Relaxed structures: I4/mmm Ba3In2O6(001) on Fm-3m PbSe(100)

1 cell of Ba3In2O6(001) on 1 of PbSe(100), with [100] along [011]; the film is strained by +3.6% and +3.6% in the plane and −2.5% along its normal. The learned potential PET-MAD placed the film on the substrate, for up to three pairs of terminations. DFT then relaxed up to 6 Å on each side of the interface, with the rest of the substrate held and the rest of the film rigid, and the same atoms of each slab alone.

The interface (9 Ba, 6 In, 18 O, 8 Pb and 8 Se atoms), relaxed in r2SCAN+rVV10:
49
Lattice="4.3452 0 0 0 4.3452 0 0 0 67.2" pbc="T T F"
Pb 2.167 2.171 6.891
Se 4.343 4.338 6.871
Pb 4.342 0 9.768
Se 2.168 2.169 9.776
Se 0 0 12.977
Pb 2.173 2.173 12.977
Pb 0 0 16.05
Se 2.173 2.173 16.05
Se 0 0 19.123
Pb 2.173 2.173 19.123
Pb 0 0 22.195
Se 2.173 2.173 22.195
Pb 2.17 2.171 25.249
Se 4.343 4.343 25.264
Se 2.174 2.164 28.256
Pb 0.001 4.334 28.521
O 0 4.335 30.948
Ba 2.176 2.154 31.399
In 0.003 4.328 33.021
O 0.003 2.156 33.337
O 2.175 4.328 33.338
Ba 2.175 2.156 35.157
O 0.005 2.155 36.892
O 2.173 4.328 36.894
In 0.001 4.328 37.248
Ba 2.173 2.155 38.946
O 0.001 4.328 39.306
O 2.173 2.155 41.449
Ba 0.001 4.328 41.809
In 2.174 2.155 43.508
O 0.001 2.156 43.862
O 2.177 4.327 43.861
Ba 0.002 4.328 45.63
O 0.001 2.155 47.4
O 2.177 4.328 47.398
In 2.174 2.156 47.753
Ba 0.001 4.328 49.452
O 2.173 2.155 49.812
O 0 4.327 51.955
Ba 2.174 2.155 52.315
In 0.001 4.328 54.014
O 0.005 2.155 54.367
O 2.174 4.329 54.368
Ba 2.174 2.155 56.139
O 0.001 2.156 57.917
O 2.174 4.327 57.917
In 0.003 4.331 58.28
Ba 2.177 2.153 59.961
O 4.336 4.336 60.317

The strained slab of I4/mmm Ba3In2O6(001) alone (9 Ba, 6 In and 18 O atoms), relaxed in r2SCAN+rVV10:
33
Lattice="4.3452 0 0 0 4.3452 0 0 0 43.2" pbc="T T F"
O 4.056 4.325 6.933
Ba 2.429 2.16 7.261
In 0.056 4.329 8.947
O 0.01 2.155 9.28
O 2.181 4.327 9.339
Ba 2.182 2.155 11.088
O 0.008 2.154 12.854
O 2.176 4.327 12.857
In 0.004 4.328 13.21
Ba 2.176 2.155 14.909
O 0.004 4.327 15.269
O 2.176 2.154 17.412
Ba 0.004 4.327 17.771
In 2.177 2.155 19.471
O 0.004 2.156 19.825
O 2.18 4.327 19.824
Ba 0.005 4.327 21.593
O 0.004 2.155 23.363
O 2.181 4.327 23.361
In 2.177 2.155 23.716
Ba 0.004 4.327 25.415
O 2.176 2.155 25.775
O 0.003 4.327 27.918
Ba 2.177 2.155 28.277
In 0.004 4.327 29.977
O 0.008 2.154 30.33
O 2.177 4.328 30.331
Ba 2.177 2.154 32.102
O 0.004 2.155 33.88
O 2.177 4.326 33.88
In 0.006 4.33 34.243
Ba 2.18 2.152 35.924
O 4.339 4.335 36.28
